Relaxed structures from a DFT study of Co2Al5 (P63/mmc)

They can include metastable forms and reference structures, such as a clean host or a free molecule. Learned potentials proposed many of the starting structures, and made any amorphous part.

A crystal (Co2Al5), relaxed in rev-vdW-DF2:
{"group": "P6_3/mmc", "cell": {"a": 7.652, "c": 7.563}, "sites": [["Al", "2a", 0, 0, 0], ["Al", "6h", 0.0643, 0.5321, 0.25], ["Al", "12k", 0.1943, 0.3886, 0.5601], ["Co", "2d", "1/3", "2/3", 0.75], ["Co", "6h", 0.1278, 0.2557, 0.25]]}
